Relaxed structures from a DFT study of Mg on Al's site in AlN (P63mc)

They can include metastable forms and reference structures, such as a clean host or a free molecule. Learned potentials proposed many of the starting structures, and made any amorphous part.

A periodic cell (Al149MgN150, charge -1), relaxed in DD-r2SCAN (23.6% exact exchange):
300
Lattice="15.468 0 0 -7.734 13.3956 0 0 0 14.8518" pbc="T T T"
Al -0.005 1.784 0
Al 3.092 1.788 0.001
Al 6.189 1.784 0
Al -1.544 4.47 0.003
Al 1.547 4.465 0.001
Al 4.638 4.465 0.001
Al 7.729 4.47 0.003
Al -3.094 7.144 0
Al -0.003 7.139 0.003
Al 3.092 7.149 0
Al 6.187 7.139 0.003
Al 9.279 7.144 0
Al -4.642 9.825 0
Al -6.183 12.504 0.003
Al -3.101 12.504 0.003
N 0 1.787 1.893
N 3.092 1.787 1.893
N 6.184 1.787 1.893
N 9.276 1.792 1.895
N 12.376 1.792 1.895
N -1.545 4.468 1.895
N 1.546 4.465 1.893
N 4.638 4.465 1.893
N 7.73 4.468 1.895
N 10.826 4.467 1.892
N -3.095 7.144 1.892
N -0.002 7.141 1.895
N 3.092 7.143 1.893
N 6.186 7.141 1.895
N 9.279 7.144 1.892
N -4.642 9.824 1.893
N -1.55 9.823 1.892
N 1.542 9.818 1.895
N 4.643 9.818 1.895
N 7.734 9.823 1.892
N -6.185 12.504 1.895
N -3.098 12.504 1.895
N -0.008 12.503 1.895
N 6.192 12.502 1.895
N 3.092 12.503 2.027
Al 1.545 0.893 2.475
Al 4.64 0.894 2.475
Al 7.737 0.891 2.471
Al 10.826 0.887 2.483
Al 13.915 0.89 2.471
Al -0.002 3.571 2.475
Al 3.092 3.572 2.476
Al 6.186 3.572 2.475
Al 9.279 3.571 2.474
Al 12.373 3.571 2.474
Al -1.548 6.251 2.477
Al 1.546 6.252 2.475
Al 4.638 6.252 2.475
Al 7.732 6.251 2.477
Al 10.826 6.251 2.474
Al -3.094 8.931 2.474
Al 0 8.931 2.474
Al 3.092 8.936 2.471
Al 6.184 8.931 2.474
Al 9.279 8.931 2.474
Al -4.642 11.61 2.477
Al -1.547 11.611 2.474
Al 1.551 11.613 2.483
Al 4.634 11.613 2.483
Al 7.731 11.611 2.474
N 1.547 0.894 4.368
N 4.638 0.894 4.368
N 7.731 0.894 4.368
N 10.826 0.913 4.385
N 13.921 0.894 4.368
N 0 3.573 4.368
N 3.092 3.572 4.368
N 6.185 3.573 4.368
N 9.278 3.577 4.368
N 12.375 3.577 4.368
N -1.549 6.252 4.369
N 1.545 6.25 4.368
N 4.639 6.25 4.368
N 7.733 6.252 4.369
N 10.826 6.253 4.367
N -3.096 8.93 4.367
N -0.005 8.926 4.368
N 3.092 8.929 4.368
N 6.189 8.926 4.368
N 9.281 8.93 4.367
N -4.642 11.609 4.369
N -1.553 11.609 4.368
N 1.529 11.6 4.385
N 4.656 11.6 4.385
N 7.738 11.609 4.368
Al -0.002 1.786 4.949
Al 6.187 1.786 4.949
Al -1.548 4.466 4.95
Al 7.732 4.466 4.95
Al 10.826 4.466 4.949
Al -0.002 7.144 4.95
Al 3.092 7.146 4.949
Al 6.186 7.144 4.95
Al -1.548 9.824 4.949
Al 7.733 9.823 4.949
Al -6.188 12.503 4.95
Al -3.096 12.503 4.95
Al 3.092 12.503 4.917
Al 3.092 1.786 4.951
Al 9.279 1.789 4.952
Al 12.373 1.789 4.952
Al 1.545 4.465 4.951
Al 4.639 4.465 4.951
Al -3.095 7.145 4.95
Al 9.28 7.145 4.95
Al -4.642 9.823 4.95
Al 1.543 9.822 4.952
Al 4.642 9.822 4.952
Al -0.004 12.502 4.952
Al 6.189 12.501 4.952
N 0.001 1.788 6.84
N 3.092 1.787 6.842
N 6.183 1.788 6.84
N 9.276 1.789 6.843
N 12.376 1.789 6.843
N -1.547 4.466 6.841
N 1.546 4.465 6.842
N 4.639 4.465 6.842
N 7.731 4.466 6.841
N 10.826 4.467 6.84
N -3.095 7.145 6.842
N -0.002 7.143 6.841
N 3.092 7.142 6.84
N 6.186 7.143 6.841
N 9.28 7.145 6.842
N -4.642 9.823 6.842
N -1.55 9.823 6.84
N 1.544 9.819 6.843
N 4.64 9.819 6.843
N 7.734 9.823 6.84
N -6.187 12.503 6.841
N -3.096 12.503 6.841
N -0.006 12.504 6.843
N 3.092 12.503 6.826
N 6.19 12.504 6.843
Al 1.545 0.893 7.426
Al 4.639 0.893 7.426
Al 7.731 0.894 7.423
Al 10.826 0.889 7.417
Al 13.921 0.894 7.423
Al -0.001 3.572 7.426
Al 3.092 3.572 7.427
Al 6.186 3.572 7.426
Al 9.279 3.573 7.425
Al 12.373 3.573 7.425
Al -1.548 6.251 7.426
Al 1.546 6.252 7.426
Al 4.639 6.252 7.426
Al 7.732 6.251 7.426
Al 10.826 6.251 7.427
Al -3.095 8.931 7.427
Al -0.002 8.93 7.425
Al 3.092 8.929 7.423
Al 6.186 8.93 7.425
Al 9.279 8.931 7.427
Al -4.642 11.61 7.426
Al -1.549 11.609 7.425
Al 1.549 11.612 7.417
Al 4.635 11.612 7.417
Al 7.733 11.609 7.425
N 1.546 0.894 9.316
N 4.639 0.894 9.316
N 7.729 0.895 9.31
N 10.826 0.892 9.31
N 13.923 0.895 9.31
N -0.001 3.573 9.316
N 3.092 3.572 9.317
N 6.185 3.573 9.316
N 9.28 3.576 9.313
N 12.373 3.576 9.313
N -1.549 6.252 9.316
N 1.545 6.251 9.316
N 4.639 6.251 9.316
N 7.733 6.252 9.316
N 10.826 6.252 9.318
N -3.095 8.93 9.318
N -0.004 8.929 9.313
N 3.092 8.927 9.31
N 6.189 8.929 9.313
N 9.28 8.93 9.318
N -4.642 11.609 9.316
N -1.551 11.608 9.313
N 1.547 11.611 9.31
N 4.638 11.61 9.31
N 7.735 11.608 9.313
Al -0.003 1.785 9.903
Al 3.092 1.786 9.903
Al 6.187 1.785 9.903
Al 9.279 1.785 9.896
Al 12.373 1.785 9.896
Al -1.549 4.465 9.902
Al 1.545 4.466 9.903
Al 4.64 4.466 9.903
Al 7.733 4.465 9.902
Al 10.826 4.464 9.903
Al -3.095 7.144 9.903
Al -0.001 7.145 9.902
Al 3.092 7.146 9.903
Al 6.186 7.145 9.902
Al 9.279 7.144 9.903
Al -4.642 9.824 9.903
Al -1.547 9.824 9.903
Al 1.546 9.824 9.896
Al 4.638 9.824 9.896
Al 7.731 9.824 9.903
Al -6.189 12.502 9.902
Al -3.094 12.502 9.902
Al -0.001 12.504 9.896
Al 3.092 12.503 9.913
Al 6.185 12.504 9.896
N 0.001 1.788 11.792
N 3.092 1.787 11.793
N 6.184 1.788 11.792
N 9.271 1.792 11.776
N 12.382 1.792 11.776
N -1.546 4.467 11.79
N 1.546 4.465 11.793
N 4.639 4.465 11.793
N 7.731 4.467 11.79
N 10.826 4.465 11.793
N -3.095 7.144 11.793
N -0.002 7.142 11.79
N 3.092 7.142 11.792
N 6.186 7.142 11.79
N 9.279 7.144 11.793
N -4.642 9.824 11.793
N -1.548 9.824 11.793
N 1.545 9.813 11.776
N 4.64 9.813 11.776
N 7.733 9.824 11.793
N -6.186 12.504 11.79
N -3.097 12.504 11.79
N -0.011 12.507 11.776
N 3.092 12.503 11.803
N 6.195 12.507 11.776
Al 1.545 0.893 12.378
Al 4.64 0.893 12.378
Al 7.737 0.891 12.376
Al 10.826 0.909 12.388
Al 13.916 0.891 12.376
Al -0.002 3.572 12.378
Al 3.092 3.572 12.377
Al 6.187 3.572 12.378
Al 9.278 3.569 12.38
Al 12.375 3.569 12.38
Al -1.547 6.251 12.379
Al 1.546 6.252 12.378
Al 4.639 6.252 12.378
Al 7.732 6.251 12.379
Al 10.826 6.25 12.379
Al -3.094 8.931 12.379
Al 0.002 8.931 12.38
Al 3.092 8.935 12.376
Al 6.182 8.931 12.38
Al 9.278 8.931 12.379
Al -4.642 11.611 12.379
Al -1.547 11.613 12.38
Al 1.532 11.602 12.388
Al 4.652 11.602 12.388
Al 7.731 11.613 12.38
N 10.826 1.026 14.228
N 1.431 11.544 14.228
N 4.754 11.544 14.228
N 1.548 0.896 14.269
N 4.636 0.896 14.269
N 7.729 0.895 14.268
N 13.923 0.895 14.268
N 0.002 3.573 14.269
N 3.092 3.572 14.269
N 6.182 3.573 14.269
N 9.266 3.596 14.269
N 12.387 3.596 14.269
N 1.546 6.248 14.269
N 4.638 6.248 14.269
N -1.548 6.251 14.269
N 7.732 6.251 14.269
N 10.826 6.255 14.269
N -3.098 8.929 14.269
N -0.015 8.907 14.269
N 3.092 8.927 14.268
N 6.199 8.907 14.268
N 9.282 8.929 14.269
N -4.642 11.61 14.269
N -1.575 11.61 14.269
N 7.76 11.61 14.268
Al 9.287 1.799 14.846
Al 12.365 1.799 14.846
Al 10.826 4.464 14.848
Al -1.547 9.824 14.848
Al 1.531 9.824 14.846
Al 4.654 9.824 14.846
Al 7.731 9.824 14.848
Al -0.008 12.49 14.846
Mg 3.092 12.503 14.837
Al 6.193 12.49 14.846

A periodic cell (Al149MgN150, net moment 1 μB), relaxed in r2SCAN:
300
Lattice="15.5355 0 0 -7.7677 13.4541 0 0 0 14.9367" pbc="T T T"
Al 0.001 1.795 0
Al 3.106 1.796 0.001
Al 6.211 1.795 0
Al -1.548 4.492 0.002
Al 1.554 4.484 0.001
Al 4.657 4.484 0.001
Al 7.76 4.492 0.002
Al -3.108 7.175 0
Al -0.004 7.166 0.002
Al 3.106 7.173 0
Al 6.216 7.166 0.002
Al 9.319 7.175 0
Al -4.662 9.867 0
Al -6.206 12.559 0.002
Al -3.118 12.559 0.002
N 0.001 1.796 1.902
N 3.106 1.796 1.902
N 6.21 1.796 1.902
N 9.313 1.803 1.905
N 12.433 1.803 1.905
N -1.551 4.488 1.904
N 1.553 4.484 1.902
N 4.658 4.484 1.902
N 7.762 4.488 1.904
N 10.873 4.486 1.902
N -3.108 7.175 1.902
N -0.002 7.171 1.904
N 3.106 7.173 1.902
N 6.213 7.171 1.904
N 9.319 7.175 1.902
N -4.662 9.867 1.902
N -1.556 9.866 1.901
N 1.547 9.856 1.905
N 4.664 9.856 1.905
N 7.768 9.866 1.901
N -6.211 12.56 1.904
N -3.113 12.56 1.904
N -0.013 12.558 1.905
N 6.224 12.558 1.905
N 3.106 12.557 2.067
Al 1.554 0.898 2.491
Al 4.658 0.898 2.491
Al 7.763 0.899 2.487
Al 10.873 0.934 2.491
Al 13.984 0.899 2.487
Al 0 3.589 2.491
Al 3.106 3.588 2.491
Al 6.211 3.589 2.491
Al 9.316 3.596 2.49
Al 12.431 3.596 2.49
Al -1.555 6.279 2.492
Al 1.552 6.277 2.491
Al 4.659 6.277 2.491
Al 7.767 6.279 2.492
Al 10.873 6.28 2.489
Al -3.11 8.969 2.489
Al -0.007 8.962 2.49
Al 3.106 8.966 2.487
Al 6.218 8.962 2.49
Al 9.321 8.969 2.489
Al 1.52 11.642 2.491
Al 4.691 11.642 2.491
Al -4.662 11.66 2.492
Al -1.564 11.659 2.49
Al 7.775 11.659 2.49
N 1.553 0.897 4.391
N 4.658 0.897 4.391
N 7.765 0.898 4.391
N 10.873 0.906 4.401
N 13.982 0.898 4.391
N -0.001 3.589 4.391
N 3.106 3.588 4.391
N 6.212 3.589 4.391
N 9.319 3.591 4.391
N 12.428 3.591 4.391
N -1.556 6.279 4.392
N 1.552 6.278 4.391
N 4.659 6.278 4.391
N 7.767 6.279 4.392
N 10.873 6.28 4.39
N -3.109 8.969 4.39
N -0.004 8.967 4.391
N 3.106 8.968 4.391
N 6.215 8.967 4.391
N 9.321 8.969 4.39
N -4.662 11.659 4.392
N -1.558 11.66 4.391
N 1.545 11.656 4.401
N 4.667 11.656 4.401
N 7.77 11.66 4.391
Al 0.001 1.796 4.979
Al 3.106 1.795 4.98
Al 6.21 1.796 4.979
Al 9.313 1.8 4.98
Al 12.434 1.8 4.98
Al -1.553 4.487 4.98
Al 1.553 4.485 4.98
Al 4.659 4.485 4.98
Al 7.765 4.487 4.98
Al 10.873 4.487 4.979
Al -3.109 7.176 4.98
Al -0.002 7.174 4.98
Al 3.106 7.172 4.979
Al 6.214 7.174 4.98
Al 9.321 7.176 4.98
Al -4.662 9.866 4.98
Al -1.557 9.865 4.979
Al 1.55 9.857 4.98
Al 4.661 9.857 4.98
Al 7.768 9.865 4.979
Al -6.213 12.558 4.98
Al -3.111 12.558 4.98
Al -0.01 12.56 4.98
Al 3.106 12.557 4.966
Al 6.222 12.56 4.98
N -0.001 1.794 6.879
N 3.106 1.794 6.88
N 6.212 1.794 6.879
N 9.32 1.794 6.881
N 12.427 1.794 6.881
N -1.555 4.485 6.88
N 1.552 4.485 6.88
N 4.659 4.485 6.88
N 7.766 4.485 6.88
N 10.873 4.486 6.879
N -3.109 7.176 6.88
N -0.001 7.175 6.88
N 3.106 7.175 6.879
N 6.213 7.175 6.88
N 9.32 7.176 6.88
N -4.662 9.866 6.88
N -1.556 9.866 6.879
N 1.552 9.867 6.881
N 4.66 9.867 6.881
N 7.767 9.866 6.879
N -6.215 12.558 6.88
N -3.109 12.558 6.88
N -0.001 12.557 6.881
N 3.106 12.557 6.872
N 6.213 12.557 6.881
Al 1.553 0.897 7.469
Al 4.659 0.897 7.469
Al 7.764 0.898 7.468
Al 10.873 0.895 7.47
Al 13.982 0.898 7.468
Al -0.001 3.588 7.469
Al 3.106 3.588 7.47
Al 6.212 3.588 7.469
Al 9.32 3.59 7.469
Al 12.427 3.59 7.469
Al -1.555 6.279 7.469
Al 1.552 6.278 7.469
Al 4.659 6.278 7.469
Al 7.767 6.279 7.469
Al 10.873 6.28 7.47
Al -3.109 8.969 7.47
Al -0.004 8.969 7.469
Al 3.106 8.967 7.468
Al 6.215 8.969 7.469
Al 9.321 8.969 7.47
Al -4.662 11.66 7.469
Al -1.557 11.659 7.469
Al 1.554 11.662 7.47
Al 4.657 11.662 7.47
Al 7.768 11.659 7.469
N 1.552 0.897 9.368
N 4.659 0.897 9.368
N 7.766 0.897 9.367
N 10.873 0.894 9.371
N 13.981 0.897 9.367
N -0.001 3.588 9.368
N 3.106 3.588 9.369
N 6.212 3.588 9.368
N 9.32 3.589 9.367
N 12.427 3.589 9.367
N -1.555 6.279 9.368
N 1.552 6.279 9.368
N 4.659 6.279 9.368
N 7.767 6.279 9.368
N 10.873 6.279 9.369
N -3.109 8.97 9.369
N -0.002 8.97 9.367
N 3.106 8.969 9.367
N 6.213 8.97 9.367
N 9.32 8.97 9.369
N -4.662 11.66 9.368
N -1.555 11.66 9.367
N 1.555 11.662 9.371
N 4.657 11.662 9.371
N 7.767 11.66 9.367
Al 0 1.795 9.96
Al 3.106 1.794 9.959
Al 6.212 1.795 9.96
Al 9.319 1.795 9.957
Al 12.428 1.795 9.957
Al -1.554 4.485 9.958
Al 1.552 4.485 9.959
Al 4.659 4.485 9.959
Al 7.766 4.485 9.958
Al 10.873 4.485 9.96
Al -3.108 7.176 9.959
Al -0.001 7.175 9.958
Al 3.106 7.175 9.96
Al 6.213 7.175 9.958
Al 9.32 7.176 9.959
Al -4.662 9.867 9.959
Al -1.555 9.866 9.96
Al 1.552 9.865 9.957
Al 4.66 9.865 9.957
Al 7.767 9.866 9.96
Al -6.215 12.558 9.958
Al -3.109 12.558 9.958
Al -0.003 12.558 9.957
Al 3.106 12.557 9.979
Al 6.214 12.558 9.957
N 0.001 1.795 11.859
N 3.106 1.795 11.858
N 6.211 1.795 11.859
N 9.313 1.799 11.852
N 12.434 1.799 11.852
N -1.553 4.486 11.856
N 1.553 4.485 11.858
N 4.659 4.485 11.858
N 7.764 4.486 11.856
N 10.873 4.485 11.859
N -3.108 7.176 11.859
N -0.002 7.173 11.856
N 3.106 7.174 11.859
N 6.213 7.173 11.856
N 9.32 7.176 11.859
N -4.662 9.867 11.859
N -1.555 9.866 11.859
N 1.551 9.858 11.852
N 4.66 9.858 11.852
N 7.766 9.866 11.859
N -6.213 12.558 11.856
N -3.111 12.558 11.856
N -0.009 12.561 11.852
N 3.106 12.557 11.887
N 6.221 12.561 11.852
Al 1.553 0.897 12.448
Al 4.658 0.897 12.448
Al 7.765 0.898 12.45
Al 13.981 0.898 12.45
Al -0.001 3.589 12.448
Al 3.106 3.588 12.448
Al 6.212 3.589 12.448
Al -1.555 6.279 12.448
Al 1.552 6.278 12.448
Al 4.66 6.278 12.448
Al 7.766 6.279 12.448
Al 10.873 6.279 12.449
Al -3.109 8.969 12.449
Al 3.106 8.969 12.45
Al 9.32 8.969 12.449
Al -4.662 11.661 12.448
Al 10.873 0.916 12.459
Al 9.317 3.591 12.451
Al 12.43 3.591 12.451
Al -0.003 8.966 12.451
Al 6.214 8.966 12.451
Al -1.559 11.661 12.451
Al 1.536 11.651 12.459
Al 4.675 11.651 12.459
Al 7.771 11.661 12.451
N 1.555 0.899 14.349
N 4.656 0.899 14.349
N 10.873 1.032 14.327
N 0.002 3.589 14.349
N 3.106 3.588 14.348
N 6.21 3.589 14.349
N 9.306 3.613 14.349
N 12.441 3.613 14.349
N -1.555 6.279 14.348
N 1.552 6.275 14.349
N 4.659 6.275 14.349
N 7.767 6.279 14.348
N 10.873 6.282 14.349
N -0.016 8.945 14.349
N 6.228 8.945 14.349
N -3.112 8.968 14.349
N 9.323 8.968 14.349
N 1.435 11.593 14.327
N 4.776 11.593 14.327
N -4.662 11.66 14.348
N -1.584 11.66 14.349
N 7.795 11.66 14.349
N 7.762 0.899 14.352
N 13.984 0.899 14.352
N 3.106 8.965 14.352
Al 9.317 1.818 14.931
Al 12.43 1.818 14.931
Al 10.873 4.488 14.934
Al -1.558 9.865 14.934
Al 1.533 9.852 14.931
Al 4.678 9.852 14.931
Al 7.769 9.865 14.934
Al -0.023 12.549 14.931
Al 6.235 12.549 14.931
Mg 3.106 12.557 14.873

A periodic cell (Al149MgN150, charge -1), relaxed in r2SCAN:
300
Lattice="15.5355 0 0 -7.7677 13.4541 0 0 0 14.9367" pbc="T T T"
Al -0.005 1.792 0.001
Al 3.106 1.795 0.002
Al 6.216 1.792 0.001
Al -1.551 4.489 0.003
Al 1.553 4.484 0.002
Al 4.658 4.484 0.002
Al 7.762 4.489 0.003
Al -3.108 7.175 0.001
Al -0.003 7.17 0.003
Al 3.106 7.18 0.001
Al 6.214 7.17 0.003
Al 9.319 7.175 0.001
Al -4.662 9.867 0.001
Al -6.21 12.559 0.003
Al -3.114 12.559 0.003
N 0 1.795 1.903
N 3.106 1.795 1.903
N 6.211 1.795 1.903
N 9.317 1.8 1.905
N 12.43 1.8 1.905
N -1.552 4.487 1.905
N 1.553 4.484 1.903
N 4.658 4.484 1.903
N 7.763 4.487 1.905
N 10.873 4.487 1.902
N -3.108 7.176 1.902
N -0.002 7.172 1.905
N 3.106 7.174 1.903
N 6.213 7.172 1.905
N 9.32 7.176 1.902
N -4.662 9.867 1.902
N -1.556 9.866 1.902
N 1.549 9.861 1.905
N 4.663 9.861 1.905
N 7.768 9.866 1.902
N -6.212 12.559 1.905
N -3.112 12.559 1.905
N -0.008 12.557 1.905
N 6.219 12.557 1.905
N 3.106 12.557 2.037
Al 1.551 0.897 2.49
Al 4.66 0.897 2.49
Al 7.771 0.894 2.486
Al 10.873 0.891 2.498
Al 13.976 0.894 2.486
Al -0.002 3.587 2.49
Al 3.106 3.588 2.491
Al 6.213 3.587 2.49
Al 9.32 3.586 2.489
Al 12.427 3.586 2.489
Al -1.555 6.279 2.492
Al 1.553 6.279 2.49
Al 4.659 6.279 2.49
Al 7.766 6.279 2.492
Al 10.873 6.278 2.489
Al -3.108 8.97 2.489
Al 0 8.97 2.489
Al 3.106 8.975 2.486
Al 6.211 8.97 2.489
Al 9.319 8.97 2.489
Al -4.662 11.661 2.492
Al -1.554 11.662 2.489
Al 1.558 11.664 2.498
Al 4.654 11.664 2.498
Al 7.765 11.662 2.489
N 1.553 0.898 4.392
N 4.658 0.898 4.392
N 7.765 0.898 4.392
N 10.873 0.917 4.409
N 13.982 0.898 4.392
N 0 3.589 4.392
N 3.106 3.588 4.392
N 6.212 3.589 4.392
N 9.318 3.593 4.392
N 12.429 3.593 4.392
N -1.556 6.279 4.393
N 1.552 6.278 4.392
N 4.659 6.278 4.392
N 7.767 6.279 4.393
N 10.873 6.28 4.39
N -3.11 8.969 4.39
N -0.005 8.966 4.392
N 3.106 8.968 4.392
N 6.216 8.966 4.392
N 9.321 8.969 4.39
N -4.662 11.66 4.393
N -1.56 11.659 4.392
N 1.535 11.651 4.409
N 4.676 11.651 4.409
N 7.772 11.66 4.392
Al 3.106 12.557 4.946
Al -0.002 1.793 4.978
Al 3.106 1.794 4.98
Al 6.214 1.793 4.978
Al 9.32 1.797 4.981
Al 12.427 1.797 4.981
Al -1.555 4.485 4.979
Al 1.552 4.485 4.98
Al 4.659 4.485 4.98
Al 7.766 4.485 4.979
Al 10.873 4.485 4.978
Al -3.109 7.176 4.979
Al -0.002 7.175 4.979
Al 3.106 7.177 4.978
Al 6.213 7.175 4.979
Al 9.32 7.176 4.979
Al -4.662 9.866 4.979
Al -1.555 9.866 4.978
Al 1.55 9.865 4.981
Al 4.662 9.865 4.981
Al 7.767 9.866 4.978
Al -6.215 12.557 4.979
Al -3.109 12.557 4.979
Al -0.004 12.556 4.981
Al 6.216 12.556 4.981
N 0.001 1.796 6.878
N 3.106 1.795 6.88
N 6.21 1.795 6.878
N 9.317 1.797 6.882
N 12.43 1.797 6.882
N -1.554 4.486 6.879
N 1.553 4.485 6.88
N 4.659 4.485 6.88
N 7.765 4.486 6.879
N 10.873 4.487 6.878
N -3.109 7.176 6.88
N -0.002 7.174 6.88
N 3.106 7.173 6.878
N 6.213 7.174 6.879
N 9.32 7.176 6.88
N -4.662 9.866 6.88
N -1.556 9.866 6.878
N 1.551 9.862 6.882
N 4.66 9.862 6.882
N 7.768 9.866 6.878
N -6.214 12.558 6.879
N -3.11 12.558 6.88
N -0.006 12.559 6.882
N 3.106 12.557 6.864
N 6.217 12.559 6.882
Al 1.552 0.897 7.469
Al 4.66 0.897 7.469
Al 7.765 0.898 7.467
Al 10.873 0.893 7.46
Al 13.982 0.898 7.467
Al -0.001 3.588 7.469
Al 3.106 3.588 7.47
Al 6.213 3.588 7.469
Al 9.32 3.588 7.468
Al 12.427 3.589 7.468
Al -1.555 6.279 7.469
Al 1.552 6.279 7.469
Al 4.659 6.279 7.469
Al 7.766 6.279 7.469
Al 10.873 6.278 7.47
Al -3.108 8.97 7.47
Al -0.002 8.969 7.468
Al 3.106 8.968 7.467
Al 6.213 8.969 7.468
Al 9.32 8.97 7.47
Al -4.662 11.661 7.469
Al -1.555 11.66 7.468
Al 1.556 11.663 7.46
Al 4.655 11.663 7.46
Al 7.767 11.66 7.468
N 1.553 0.897 9.368
N 4.659 0.897 9.368
N 7.763 0.899 9.362
N 10.873 0.896 9.362
N 13.984 0.899 9.362
N -0.001 3.588 9.368
N 3.106 3.588 9.37
N 6.212 3.588 9.368
N 9.32 3.591 9.365
N 12.427 3.591 9.366
N -1.555 6.279 9.368
N 1.552 6.278 9.368
N 4.659 6.278 9.368
N 7.767 6.279 9.368
N 10.873 6.279 9.37
N -3.109 8.969 9.37
N -0.004 8.968 9.366
N 3.106 8.966 9.362
N 6.216 8.968 9.366
N 9.32 8.969 9.37
N -4.662 11.66 9.368
N -1.558 11.659 9.366
N 1.553 11.661 9.362
N 4.658 11.661 9.362
N 7.769 11.659 9.366
Al -0.003 1.793 9.96
Al 3.106 1.793 9.96
Al 6.214 1.793 9.96
Al 9.319 1.793 9.953
Al 12.427 1.793 9.953
Al -1.556 4.484 9.959
Al 1.552 4.485 9.96
Al 4.66 4.485 9.96
Al 7.767 4.484 9.959
Al 10.873 4.483 9.961
Al -3.108 7.176 9.96
Al -0.001 7.177 9.959
Al 3.106 7.177 9.96
Al 6.213 7.177 9.959
Al 9.32 7.176 9.96
Al -4.662 9.867 9.96
Al -1.554 9.867 9.961
Al 1.553 9.867 9.953
Al 4.658 9.867 9.953
Al 7.765 9.867 9.961
Al -6.216 12.557 9.959
Al -3.108 12.557 9.959
Al -0.001 12.558 9.953
Al 3.106 12.557 9.971
Al 6.212 12.558 9.953
N 9.311 1.8 11.843
N 12.436 1.8 11.843
N 1.552 9.856 11.843
N 4.66 9.856 11.843
N -0.011 12.562 11.843
N 6.222 12.562 11.843
N 0.001 1.795 11.858
N 3.106 1.795 11.859
N 6.21 1.795 11.858
N -1.553 4.487 11.857
N 1.553 4.485 11.859
N 4.659 4.485 11.859
N 7.764 4.486 11.857
N 10.873 4.485 11.859
N -3.108 7.176 11.86
N -0.002 7.173 11.857
N 3.106 7.173 11.858
N 6.213 7.173 11.857
N 9.32 7.176 11.86
N -4.662 9.867 11.86
N -1.555 9.867 11.86
N 7.766 9.867 11.859
N -6.213 12.558 11.857
N -3.111 12.558 11.857
N 3.106 12.557 11.87
Al 1.551 0.897 12.45
Al 4.66 0.897 12.45
Al 7.77 0.895 12.448
Al 13.977 0.895 12.448
Al -0.002 3.587 12.45
Al 3.106 3.588 12.449
Al 6.213 3.587 12.45
Al 1.552 6.28 12.45
Al 4.659 6.28 12.45
Al 3.106 8.974 12.448
Al 10.873 0.913 12.46
Al 9.318 3.585 12.452
Al 12.429 3.585 12.452
Al -1.554 6.278 12.45
Al 7.765 6.278 12.45
Al 10.873 6.277 12.451
Al -3.107 8.97 12.451
Al 0.002 8.969 12.452
Al 6.209 8.969 12.452
Al 9.319 8.97 12.451
Al -4.662 11.662 12.45
Al -1.553 11.663 12.452
Al 1.539 11.653 12.46
Al 4.673 11.653 12.46
Al 7.765 11.663 12.452
N 1.555 0.9 14.35
N 4.657 0.9 14.35
N 7.763 0.899 14.348
N 13.984 0.899 14.348
N 10.873 1.03 14.309
N 0.002 3.589 14.35
N 3.106 3.588 14.349
N 6.209 3.589 14.35
N 9.306 3.611 14.349
N 12.441 3.611 14.349
N -1.555 6.279 14.349
N 1.553 6.275 14.35
N 4.658 6.275 14.35
N 7.766 6.279 14.349
N 10.873 6.282 14.35
N -0.015 8.946 14.349
N 6.226 8.946 14.349
N -3.111 8.968 14.35
N 3.106 8.966 14.348
N 9.323 8.968 14.35
N 1.437 11.594 14.309
N 4.774 11.594 14.309
N -4.662 11.661 14.349
N -1.582 11.661 14.349
N 7.794 11.661 14.349
Al 9.328 1.806 14.932
Al 12.419 1.806 14.932
Al 10.873 4.483 14.934
Al -1.554 9.867 14.934
Al 1.537 9.867 14.932
Al 4.674 9.867 14.932
Al 7.765 9.867 14.934
Al -0.008 12.544 14.932
Al 6.219 12.544 14.932
Mg 3.106 12.557 14.923
